Relaxed structures from a DFT study of V on Ir's site at the 1/2⟨110⟩ 60° dislocation in Ir (Fm-3m)

They can include metastable forms and reference structures, such as a clean host or a free molecule. Learned potentials proposed many of the starting structures, and made any amorphous part.

The defect in the dipole's cell (Ir629V), relaxed in PBEsol with the first 417 atoms held:
630
Lattice="41.2196 0 -0.6772 1.2199 26.5685 0.7014 0 0 8.1259" pbc="T T T"
Ir 34.02 0.874 -0.262
Ir 29.19 1.041 -0.292
Ir 24.336 1.26 -0.314
Ir 38.848 0.854 -0.192
Ir 35.643 3.057 -0.193
Ir 30.854 3.17 -0.224
Ir 26.027 3.374 -0.24
Ir 32.51 5.323 -0.163
Ir 27.737 5.492 -0.171
Ir 22.82 5.698 -0.175
Ir 40.429 3.069 -0.131
Ir 37.247 5.254 -0.142
Ir 24.94 7.872 -0.109
Ir 20.484 8.04 -0.073
Ir 26.536 10.019 -0.053
Ir 16.011 7.983 0.024
Ir 21.998 10.23 -0.01
Ir 23.564 12.403 0.025
Ir 17.475 10.246 0.074
Ir 19.005 12.484 0.07
Ir 15.953 14.682 0.139
Ir 20.551 14.695 0.09
Ir 22.118 16.889 0.12
Ir 12.946 10.178 0.213
Ir 14.444 12.432 0.158
Ir 11.351 14.57 0.23
Ir 23.715 19.074 0.159
Ir 25.382 21.24 0.206
Ir 11.497 7.925 0.259
Ir 9.859 12.287 0.304
Ir 27.056 23.379 0.269
Ir 28.732 25.497 0.338
Ir 23.893 25.694 0.313
Ir 8.376 9.992 0.387
Ir 5.27 12.09 0.448
Ir 6.76 14.384 0.36
Ir 2.274 7.549 0.544
Ir 6.922 7.704 0.468
Ir 3.773 9.811 0.503
Ir 2.463 0.949 0.604
Ir 3.997 3.19 0.607
Ir 0.762 5.301 0.563
Ir 5.506 5.436 0.586
Ir 7.292 1.122 0.678
Ir 8.803 3.365 0.669
Ir 10.305 5.602 0.677
Ir 12.145 1.304 0.775
Ir 17.028 1.386 0.948
Ir 13.699 3.519 0.879
Ir 21.9 1.357 1.022
Ir 18.641 3.585 1.041
Ir 36.431 0.846 1.119
Ir 31.609 0.943 1.074
Ir 26.766 1.15 1.052
Ir 33.252 3.097 1.143
Ir 28.447 3.265 1.122
Ir 23.597 3.489 1.104
Ir 15.245 5.711 1.092
Ir 38.034 3.048 1.187
Ir 34.88 5.274 1.2
Ir 39.614 5.263 1.228
Ir 30.131 5.398 1.186
Ir 25.317 5.599 1.183
Ir 20.22 5.746 1.175
Ir 27.206 7.746 1.238
Ir 18.258 8.008 1.315
Ir 22.705 7.995 1.259
Ir 24.265 10.141 1.319
Ir 2.131 25.277 1.271
Ir 19.733 10.259 1.379
Ir 21.284 12.469 1.398
Ir 22.851 14.649 1.43
Ir 5.482 23.209 1.39
Ir 6.988 25.452 1.382
Ir 13.752 7.978 1.495
Ir 15.216 10.219 1.49
Ir 16.726 12.467 1.462
Ir 13.652 14.636 1.533
Ir 18.251 14.704 1.465
Ir 24.428 16.827 1.468
Ir 15.171 16.891 1.512
Ir 19.802 16.921 1.481
Ir 12.038 19.034 1.535
Ir 16.707 19.131 1.51
Ir 21.382 19.122 1.511
Ir 8.789 21.141 1.481
Ir 13.537 21.285 1.504
Ir 18.272 21.353 1.531
Ir 10.291 23.387 1.456
Ir 15.081 23.522 1.514
Ir 11.82 25.629 1.454
Ir 12.154 12.372 1.579
Ir 9.054 14.484 1.645
Ir 10.546 16.768 1.584
Ir 7.398 18.868 1.626
Ir 23.007 21.306 1.554
Ir 24.653 23.467 1.613
Ir 19.867 23.557 1.579
Ir 16.652 25.742 1.564
Ir 21.483 25.749 1.647
Ir 9.222 7.81 1.74
Ir 10.664 10.097 1.656
Ir 7.565 12.187 1.735
Ir 5.95 16.577 1.71
Ir 26.309 25.604 1.682
Ir 6.079 9.893 1.807
Ir 0.049 0.886 1.904
Ir 1.602 3.119 1.934
Ir 3.131 5.362 1.928
Ir 4.603 7.618 1.871
Ir 4.875 1.031 1.997
Ir 6.399 3.274 1.99
Ir 7.892 5.521 1.958
Ir 9.719 1.218 2.072
Ir 11.224 3.461 2.081
Ir 14.583 1.353 2.225
Ir 19.468 1.397 2.347
Ir 16.165 3.555 2.34
Ir 12.782 5.647 2.277
Ir 34.02 0.874 2.447
Ir 29.19 1.041 2.416
Ir 24.336 1.26 2.395
Ir 21.138 3.581 2.435
Ir 38.848 0.854 2.517
Ir 35.643 3.057 2.515
Ir 30.854 3.17 2.485
Ir 26.027 3.374 2.469
Ir 32.51 5.323 2.546
Ir 27.737 5.492 2.538
Ir 17.706 5.741 2.507
Ir 22.82 5.698 2.534
Ir 40.429 3.069 2.577
Ir 37.247 5.254 2.567
Ir 24.94 7.872 2.6
Ir 20.484 8.04 2.636
Ir 16.011 7.983 2.732
Ir 26.536 10.019 2.656
Ir 21.998 10.23 2.698
Ir 23.564 12.403 2.733
Ir 4.559 25.355 2.693
Ir 17.475 10.246 2.783
Ir 19.005 12.484 2.778
Ir 15.953 14.682 2.848
Ir 20.551 14.695 2.799
Ir 17.486 16.921 2.847
Ir 22.118 16.889 2.828
Ir 6.395 21.055 2.807
Ir 11.166 21.22 2.848
Ir 7.888 23.301 2.78
Ir 12.688 23.464 2.837
Ir 9.407 25.544 2.772
Ir 12.946 10.178 2.922
Ir 14.444 12.432 2.867
Ir 11.351 14.57 2.938
Ir 12.857 16.839 2.896
Ir 9.711 18.96 2.923
Ir 14.371 19.093 2.871
Ir 19.045 19.142 2.863
Ir 23.715 19.074 2.867
Ir 25.382 21.24 2.915
Ir 15.905 21.333 2.87
Ir 20.639 21.343 2.898
Ir 17.475 23.554 2.904
Ir 14.233 25.7 2.857
Ir 11.497 7.925 2.968
Ir 9.859 12.287 3.013
Ir 8.244 16.68 2.993
Ir 27.056 23.379 2.977
Ir 22.258 23.529 2.953
Ir 28.732 25.497 3.046
Ir 23.893 25.694 3.022
Ir 19.07 25.762 2.969
Ir 8.376 9.992 3.096
Ir 6.76 14.384 3.069
Ir 6.922 7.704 3.177
Ir 3.773 9.811 3.212
Ir 5.27 12.09 3.156
Ir 2.463 0.949 3.312
Ir 3.997 3.19 3.316
Ir 0.762 5.301 3.272
Ir 5.506 5.436 3.295
Ir 2.274 7.549 3.253
Ir 7.292 1.122 3.386
Ir 8.803 3.365 3.377
Ir 10.305 5.602 3.386
Ir 12.145 1.304 3.484
Ir 13.699 3.519 3.587
Ir 17.028 1.386 3.657
Ir 21.9 1.357 3.731
Ir 18.641 3.585 3.749
Ir 36.431 0.846 3.828
Ir 31.609 0.943 3.783
Ir 26.766 1.15 3.761
Ir 28.447 3.265 3.831
Ir 23.597 3.489 3.813
Ir 15.245 5.711 3.801
Ir 38.034 3.048 3.895
Ir 33.252 3.097 3.852
Ir 34.88 5.274 3.908
Ir 39.614 5.263 3.937
Ir 30.131 5.398 3.894
Ir 25.317 5.599 3.892
Ir 20.22 5.746 3.883
Ir 27.206 7.746 3.947
Ir 18.258 8.008 4.023
Ir 22.705 7.995 3.968
Ir 24.265 10.141 4.028
Ir 2.131 25.277 3.98
Ir 19.733 10.259 4.088
Ir 21.284 12.469 4.106
Ir 22.851 14.649 4.139
Ir 5.482 23.209 4.098
Ir 6.988 25.452 4.091
Ir 13.752 7.978 4.203
Ir 15.216 10.219 4.199
Ir 16.726 12.467 4.17
Ir 13.652 14.636 4.241
Ir 18.251 14.704 4.174
Ir 24.428 16.827 4.177
Ir 15.171 16.891 4.221
Ir 19.802 16.921 4.19
Ir 12.038 19.034 4.244
Ir 16.707 19.132 4.218
Ir 21.382 19.122 4.219
Ir 8.789 21.141 4.19
Ir 13.537 21.285 4.213
Ir 18.272 21.353 4.239
Ir 10.291 23.387 4.164
Ir 15.081 23.522 4.222
Ir 11.82 25.629 4.163
Ir 12.154 12.372 4.288
Ir 10.546 16.768 4.292
Ir 7.398 18.868 4.335
Ir 23.007 21.306 4.263
Ir 24.653 23.467 4.322
Ir 19.867 23.557 4.287
Ir 16.652 25.742 4.273
Ir 9.222 7.81 4.449
Ir 10.664 10.097 4.365
Ir 7.565 12.187 4.444
Ir 9.054 14.484 4.353
Ir 5.95 16.577 4.419
Ir 26.309 25.604 4.39
Ir 21.483 25.749 4.355
Ir 6.079 9.893 4.516
Ir 0.049 0.886 4.613
Ir 1.602 3.119 4.642
Ir 3.131 5.362 4.637
Ir 4.603 7.618 4.579
Ir 4.875 1.031 4.705
Ir 6.399 3.274 4.699
Ir 7.892 5.521 4.667
Ir 9.719 1.218 4.78
Ir 11.224 3.461 4.79
Ir 14.583 1.353 4.933
Ir 16.165 3.555 5.048
Ir 12.782 5.647 4.985
Ir 29.19 1.041 5.125
Ir 24.336 1.26 5.103
Ir 19.468 1.397 5.056
Ir 21.138 3.581 5.144
Ir 34.02 0.874 5.156
Ir 38.848 0.854 5.226
Ir 35.643 3.057 5.224
Ir 30.854 3.17 5.194
Ir 26.027 3.374 5.178
Ir 27.737 5.492 5.246
Ir 17.706 5.741 5.216
Ir 22.82 5.698 5.243
Ir 40.429 3.069 5.286
Ir 32.51 5.323 5.254
Ir 37.247 5.254 5.275
Ir 24.94 7.872 5.308
Ir 20.484 8.04 5.344
Ir 16.011 7.983 5.441
Ir 26.536 10.019 5.365
Ir 21.998 10.23 5.407
Ir 23.564 12.403 5.442
Ir 4.559 25.355 5.402
Ir 17.475 10.246 5.492
Ir 19.005 12.484 5.487
Ir 20.551 14.695 5.508
Ir 22.118 16.889 5.537
Ir 6.395 21.055 5.516
Ir 7.888 23.301 5.489
Ir 12.688 23.464 5.546
Ir 9.407 25.544 5.481
Ir 12.946 10.178 5.63
Ir 14.444 12.432 5.576
Ir 11.351 14.57 5.647
Ir 15.953 14.682 5.556
Ir 12.857 16.839 5.605
Ir 17.486 16.921 5.556
Ir 9.711 18.96 5.631
Ir 14.371 19.093 5.58
Ir 19.045 19.142 5.572
Ir 23.715 19.074 5.576
Ir 11.166 21.22 5.557
Ir 25.382 21.24 5.623
Ir 15.905 21.333 5.579
Ir 20.639 21.343 5.607
Ir 17.475 23.554 5.613
Ir 14.233 25.7 5.565
Ir 11.497 7.925 5.676
Ir 9.859 12.287 5.722
Ir 8.244 16.68 5.702
Ir 27.056 23.379 5.686
Ir 22.258 23.529 5.662
Ir 23.893 25.694 5.73
Ir 19.07 25.762 5.678
Ir 8.376 9.992 5.804
Ir 6.76 14.384 5.778
Ir 28.732 25.497 5.755
Ir 6.922 7.704 5.885
Ir 3.773 9.811 5.921
Ir 5.27 12.09 5.865
Ir 2.463 0.949 6.021
Ir 3.997 3.19 6.024
Ir 0.762 5.301 5.981
Ir 5.506 5.436 6.003
Ir 2.274 7.549 5.961
Ir 7.292 1.122 6.095
Ir 8.803 3.365 6.086
Ir 10.305 5.602 6.094
Ir 12.145 1.304 6.192
Ir 13.699 3.519 6.296
Ir 17.028 1.386 6.366
Ir 21.9 1.357 6.439
Ir 36.431 0.846 6.537
Ir 31.609 0.943 6.492
Ir 26.766 1.15 6.47
Ir 28.447 3.265 6.539
Ir 23.597 3.489 6.521
Ir 18.641 3.585 6.458
Ir 15.245 5.711 6.509
Ir 38.034 3.048 6.604
Ir 33.252 3.097 6.561
Ir 34.88 5.274 6.617
Ir 39.614 5.263 6.645
Ir 30.131 5.398 6.603
Ir 25.317 5.599 6.6
Ir 20.22 5.746 6.592
Ir 27.206 7.746 6.655
Ir 18.258 8.008 6.732
Ir 22.705 7.995 6.677
Ir 24.265 10.141 6.737
Ir 2.131 25.277 6.689
Ir 19.733 10.259 6.796
Ir 21.284 12.469 6.815
Ir 22.851 14.649 6.848
Ir 5.482 23.209 6.807
Ir 6.988 25.452 6.799
Ir 13.752 7.978 6.912
Ir 15.216 10.219 6.908
Ir 16.726 12.467 6.879
Ir 18.251 14.704 6.882
Ir 24.428 16.827 6.886
Ir 15.171 16.891 6.929
Ir 19.802 16.921 6.899
Ir 16.707 19.132 6.927
Ir 21.382 19.122 6.928
Ir 8.789 21.141 6.899
Ir 13.537 21.285 6.922
Ir 18.272 21.353 6.948
Ir 10.291 23.387 6.873
Ir 15.081 23.522 6.931
Ir 11.82 25.629 6.871
Ir 12.154 12.372 6.997
Ir 13.652 14.636 6.95
Ir 10.546 16.768 7.001
Ir 7.398 18.868 7.043
Ir 12.038 19.034 6.952
Ir 23.007 21.306 6.971
Ir 24.653 23.467 7.03
Ir 19.867 23.557 6.996
Ir 16.652 25.742 6.982
Ir 10.664 10.097 7.074
Ir 9.054 14.484 7.062
Ir 5.95 16.577 7.128
Ir 26.309 25.604 7.099
Ir 21.483 25.749 7.064
Ir 9.222 7.81 7.158
Ir 6.079 9.893 7.224
Ir 7.565 12.187 7.153
Ir 0.049 0.886 7.322
Ir 3.131 5.362 7.346
Ir 4.603 7.618 7.288
Ir 4.875 1.031 7.414
Ir 1.602 3.119 7.351
Ir 6.399 3.274 7.407
Ir 7.892 5.521 7.376
Ir 9.719 1.218 7.489
Ir 11.224 3.461 7.498
Ir 14.583 1.353 7.642
Ir 12.782 5.647 7.694
Ir 19.468 1.397 7.765
Ir 16.165 3.555 7.757
Ir 21.138 3.581 7.852
Ir 17.706 5.741 7.925
Ir 4.559 25.355 8.11
Ir 6.395 21.055 8.225
Ir 7.888 23.301 8.198
Ir 9.407 25.544 8.19
Ir 12.857 16.839 8.313
Ir 17.486 16.921 8.265
Ir 9.711 18.96 8.34
Ir 14.371 19.093 8.289
Ir 19.045 19.142 8.28
Ir 11.166 21.22 8.266
Ir 15.905 21.333 8.287
Ir 20.639 21.343 8.316
Ir 12.688 23.464 8.254
Ir 17.475 23.554 8.321
Ir 14.233 25.7 8.274
Ir 8.244 16.68 8.411
Ir 22.258 23.529 8.371
Ir 19.07 25.762 8.387
Ir 34.148 7.501 -0.119
Ir 38.821 7.468 -0.115
Ir 29.503 7.643 -0.119
Ir 35.734 9.7 -0.085
Ir 40.366 9.703 -0.111
Ir 31.116 9.813 -0.073
Ir 37.29 11.91 -0.064
Ir 38.819 14.136 -0.053
Ir 40.336 16.38 -0.074
Ir 41.802 18.627 -0.055
Ir 32.689 11.976 -0.033
Ir 28.118 12.182 -0.007
Ir 34.276 14.18 0.004
Ir 29.711 14.35 0.037
V 35.825 16.384 0.034
Ir 25.146 14.571 0.064
Ir 31.29 16.507 0.081
Ir 26.728 16.74 0.107
Ir 32.862 18.648 0.14
Ir 37.315 18.552 0.088
Ir 28.341 18.902 0.157
Ir 35.225 20.864 0.218
Ir 30.18 21.047 0.21
Ir 40.235 20.881 0.266
Ir 36.832 23.013 0.338
Ir 31.901 23.156 0.285
Ir 3.662 16.477 0.446
Ir 38.463 25.213 0.426
Ir 33.596 25.279 0.364
Ir 2.169 14.212 0.517
Ir 41.779 23.072 0.462
Ir 0.669 11.954 0.553
Ir 36.483 7.47 1.238
Ir 41.158 7.497 1.235
Ir 31.819 7.558 1.234
Ir 33.422 9.737 1.277
Ir 38.05 9.683 1.258
Ir 28.818 9.904 1.289
Ir 34.994 11.933 1.307
Ir 39.586 11.918 1.266
Ir 30.4 12.073 1.335
Ir 36.537 14.159 1.317
Ir 41.098 14.164 1.258
Ir 38.058 16.35 1.32
Ir 3.973 20.985 1.346
Ir 25.841 12.299 1.363
Ir 31.986 14.24 1.375
Ir 27.431 14.465 1.405
Ir 33.581 16.396 1.388
Ir 29.014 16.631 1.45
Ir 39.548 18.616 1.399
Ir 35.083 18.547 1.454
Ir 30.62 18.781 1.506
Ir 26.037 19 1.513
Ir 32.647 20.933 1.565
Ir 37.771 20.852 1.58
Ir 27.771 21.151 1.564
Ir 29.473 23.273 1.63
Ir 34.345 23.047 1.657
Ir 39.315 23.039 1.736
Ir 36.027 25.219 1.743
Ir 31.162 25.384 1.703
Ir 4.464 14.288 1.795
Ir 40.908 25.24 1.843
Ir 1.461 9.748 1.895
Ir 2.971 12.012 1.86
Ir 1.383 16.412 1.886
Ir 2.838 18.654 1.852
Ir 1.477 20.937 2.418
Ir 34.148 7.5 2.59
Ir 38.821 7.471 2.595
Ir 29.502 7.641 2.589
Ir 35.733 9.695 2.623
Ir 40.366 9.704 2.597
Ir 31.114 9.81 2.636
Ir 37.293 11.897 2.648
Ir 40.342 16.379 2.639
Ir 32.695 11.986 2.675
Ir 28.118 12.181 2.702
Ir 38.815 14.137 2.661
Ir 34.268 14.163 2.712
Ir 29.71 14.348 2.744
Ir 35.825 16.349 2.699
Ir 41.804 18.63 2.653
Ir 3.046 23.114 2.667
Ir 25.146 14.571 2.773
Ir 31.281 16.511 2.795
Ir 26.73 16.74 2.818
Ir 37.297 18.58 2.796
Ir 32.863 18.643 2.851
Ir 28.34 18.903 2.866
Ir 35.241 20.88 2.934
Ir 30.179 21.047 2.918
Ir 40.235 20.879 2.977
Ir 36.841 23.024 3.047
Ir 31.9 23.155 2.994
Ir 5.105 18.754 3.079
Ir 38.465 25.215 3.133
Ir 33.596 25.278 3.073
Ir 2.17 14.211 3.225
Ir 3.66 16.477 3.157
Ir 41.777 23.073 3.17
Ir 0.67 11.953 3.261
Ir 36.483 7.469 3.947
Ir 41.159 7.497 3.943
Ir 31.819 7.558 3.943
Ir 33.421 9.738 3.985
Ir 38.049 9.688 3.967
Ir 28.818 9.905 3.998
Ir 34.994 11.931 4.018
Ir 39.591 11.916 3.974
Ir 30.401 12.073 4.043
Ir 36.542 14.134 4.049
Ir 41.1 14.158 3.964
Ir 25.841 12.3 4.071
Ir 31.989 14.244 4.085
Ir 27.431 14.466 4.114
Ir 33.563 16.404 4.118
Ir 38.071 16.356 4.053
Ir 39.541 18.611 4.105
Ir 3.972 20.984 4.054
Ir 29.019 16.63 4.16
Ir 35.082 18.565 4.178
Ir 30.619 18.786 4.215
Ir 26.036 19.001 4.222
Ir 32.65 20.936 4.274
Ir 37.765 20.857 4.29
Ir 27.771 21.152 4.273
Ir 29.472 23.273 4.339
Ir 34.351 23.046 4.366
Ir 39.314 23.041 4.445
Ir 31.16 25.385 4.411
Ir 4.465 14.287 4.503
Ir 36.027 25.219 4.452
Ir 1.461 9.748 4.604
Ir 2.971 12.011 4.569
Ir 1.378 16.411 4.596
Ir 2.839 18.653 4.56
Ir 40.907 25.241 4.552
Ir 1.476 20.937 5.126
Ir 34.148 7.5 5.299
Ir 38.82 7.472 5.301
Ir 29.502 7.641 5.297
Ir 35.733 9.694 5.333
Ir 40.366 9.703 5.307
Ir 31.115 9.81 5.344
Ir 37.294 11.894 5.347
Ir 40.344 16.379 5.337
Ir 32.695 11.987 5.388
Ir 28.117 12.181 5.41
Ir 38.816 14.139 5.365
Ir 34.267 14.165 5.423
Ir 41.802 18.632 5.363
Ir 3.046 23.114 5.376
Ir 29.709 14.348 5.454
Ir 25.146 14.571 5.481
Ir 35.817 16.36 5.487
Ir 31.283 16.509 5.495
Ir 26.73 16.74 5.523
Ir 37.297 18.584 5.512
Ir 32.867 18.64 5.551
Ir 28.34 18.903 5.574
Ir 35.231 20.875 5.633
Ir 30.181 21.047 5.627
Ir 40.234 20.883 5.684
Ir 31.901 23.155 5.701
Ir 5.105 18.754 5.788
Ir 36.835 23.024 5.755
Ir 38.462 25.213 5.843
Ir 33.596 25.278 5.781
Ir 2.169 14.211 5.934
Ir 3.66 16.477 5.861
Ir 41.778 23.073 5.879
Ir 0.67 11.953 5.972
Ir 36.483 7.47 6.656
Ir 41.158 7.497 6.652
Ir 31.819 7.558 6.651
Ir 33.422 9.738 6.692
Ir 38.05 9.683 6.678
Ir 28.818 9.905 6.707
Ir 34.995 11.934 6.728
Ir 39.586 11.918 6.684
Ir 41.098 14.164 6.673
Ir 30.4 12.073 6.751
Ir 25.841 12.299 6.78
Ir 31.987 14.24 6.796
Ir 36.538 14.151 6.768
Ir 27.431 14.465 6.823
Ir 38.051 16.361 6.784
Ir 39.547 18.62 6.812
Ir 3.973 20.984 6.763
Ir 33.579 16.4 6.854
Ir 29.014 16.631 6.87
Ir 35.083 18.543 6.916
Ir 30.621 18.781 6.921
Ir 26.037 19 6.931
Ir 32.648 20.934 6.981
Ir 37.762 20.854 6.998
Ir 27.772 21.152 6.981
Ir 29.473 23.273 7.048
Ir 34.346 23.048 7.076
Ir 31.161 25.385 7.12
Ir 4.464 14.287 7.212
Ir 39.314 23.039 7.154
Ir 36.027 25.219 7.162
Ir 1.46 9.748 7.312
Ir 2.971 12.012 7.278
Ir 1.383 16.412 7.306
Ir 2.838 18.653 7.269
Ir 40.907 25.24 7.261
Ir 1.476 20.935 7.835
Ir 3.046 23.114 8.084
Ir 5.104 18.754 8.496
